Relaxed structures from a DFT study of the aqueous cleavage of the In-O bond of In(OH)2(H2O)-OIn(OH)2(H2O) (a cluster model of In2O3) by HF2⁻; 3 further explicit waters

They can include metastable forms and fragments. Learned potentials proposed many of the starting structures.

The reactants' complex (2 F, 15 H, 2 In and 10 O atoms, charge -1, singlet), relaxed in B3LYP-D4 in a continuum of water:
29
pbc="F F F"
O 0.587 1.062 2.147
In 1.837 -0.117 0.967
O 3.821 -0.633 1.054
O 2.243 1.659 -0.337
O 0.495 -1.059 -0.392
In -1.464 -1.464 0.326
O -2.87 -1.871 -1.064
O -1.035 -2.547 2.025
O -1.771 0.494 1.214
F 0.325 2.622 -1.539
F -2.578 0.206 -2.676
O 1.466 -1.882 2.388
O 0.041 0.242 -2.721
O -2.163 2.041 -0.861
H 0.642 0.794 3.076
H -1.946 1.145 0.455
H 1.433 2.075 -0.832
H 2.915 1.479 -1.013
H -2.816 -1.119 -1.714
H -1.216 -3.491 1.898
H -0.881 0.773 1.63
H 4.342 0.01 0.55
H -0.952 0.175 -2.77
H 0.518 -2.229 2.291
H 2.051 -2.633 2.2
H 0.41 -0.584 -1.267
H 0.189 1.158 -2.382
H -2.384 1.364 -1.561
H -1.241 2.328 -1.091

An intermediate (2 F, 15 H, 2 In and 10 O atoms, charge -1, singlet), relaxed in B3LYP-D4 in a continuum of water:
29
pbc="F F F"
O -2.111 -0.688 1.838
In -0.299 -1.661 1.395
O 0.299 -3.554 1.986
O 0.672 2.008 1.755
O 0.59 -0.746 -0.335
In -0.585 0.662 -1.528
O -1.628 1.397 0.361
O -1.998 -0.871 -1.906
O 0.992 2.218 -0.915
F 0.66 0.223 -3.192
F -1.556 2.174 -2.574
O -1.561 -2.75 -0.22
O 3.002 1.076 -2.365
O 0.777 -0.401 2.745
H -2.858 -1.215 1.518
H 0.914 -3.467 2.731
H 1.423 -0.322 -0.078
H 0.851 2.662 2.446
H -1.931 0.597 0.913
H -1.779 -2.034 -0.928
H 1.862 1.94 -1.295
H 1.073 2.197 0.073
H 3.427 1.648 -3.02
H -1.055 -3.438 -0.68
H -0.929 1.8 0.931
H -2.903 -0.529 -1.861
H 2.202 0.702 -2.818
H 0.765 1.089 2.181
H 1.687 -0.718 2.841

An intermediate (2 F, 15 H, 2 In and 10 O atoms, charge -1, singlet), relaxed in B3LYP-D4 in a continuum of water:
29
pbc="F F F"
O 3.593 -0.204 1.002
In 1.644 0.4 0.842
O 0.498 1.618 2.086
O 0.861 -1.323 2.091
O 0.397 -0.438 -0.675
In -1.689 -0.614 -0.157
O -2.848 -0.071 -1.777
O -1.775 -0.948 1.898
O -1.6 1.601 0.425
F -0.248 2.953 -1.328
F -1.618 -2.699 -0.581
O 1.999 2.193 -0.521
O -0.576 0.999 -3.079
O 0.645 -3.53 0.527
H 4.163 0.421 0.528
H -1.168 2.139 -0.302
H 0.905 -2.169 1.568
H -0.132 -1.174 2.173
H -3.204 -0.864 -2.206
H -2.193 -1.804 2.076
H -0.919 1.659 1.16
H 0.853 2.519 2.087
H -0.459 1.79 -2.495
H 2.531 1.975 -1.303
H 1.098 2.531 -0.875
H 0.42 0.063 -1.515
H -1.426 0.611 -2.77
H 0.47 -4.346 1.019
H -0.22 -3.29 0.102

The products' complex (2 F, 15 H, 2 In and 10 O atoms, charge -1, singlet), relaxed in B3LYP-D4 in a continuum of water:
29
pbc="F F F"
O -1.679 -0.108 1.524
In 0.199 -1.039 1.577
O 0.811 -1.905 3.346
O 3.425 0.636 -0.745
O 1.453 -1.109 -0.06
In -0.02 1.842 -1.489
O -1.976 1.499 -0.419
O -0.189 -0.138 -2.121
O 0.708 2.633 0.304
F 1.856 2.11 -2.435
F -0.964 3.216 -2.692
O -0.936 -2.939 0.826
O -1.913 -2.038 -1.475
O 1.072 0.958 2.2
H -2.38 -0.775 1.467
H 0.479 -2.814 3.39
H 0.902 -0.89 -0.844
H 2.938 1.202 -1.383
H -1.87 0.845 0.378
H -0.331 -3.673 0.637
H 1.571 3.042 0.137
H 0.926 1.651 1.451
H -2.774 -1.618 -1.331
H -1.329 -2.672 -0.059
H -2.332 2.321 -0.048
H 0.266 -0.268 -2.966
H -1.296 -1.292 -1.74
H 2.732 0 -0.425
H 0.651 1.322 2.994
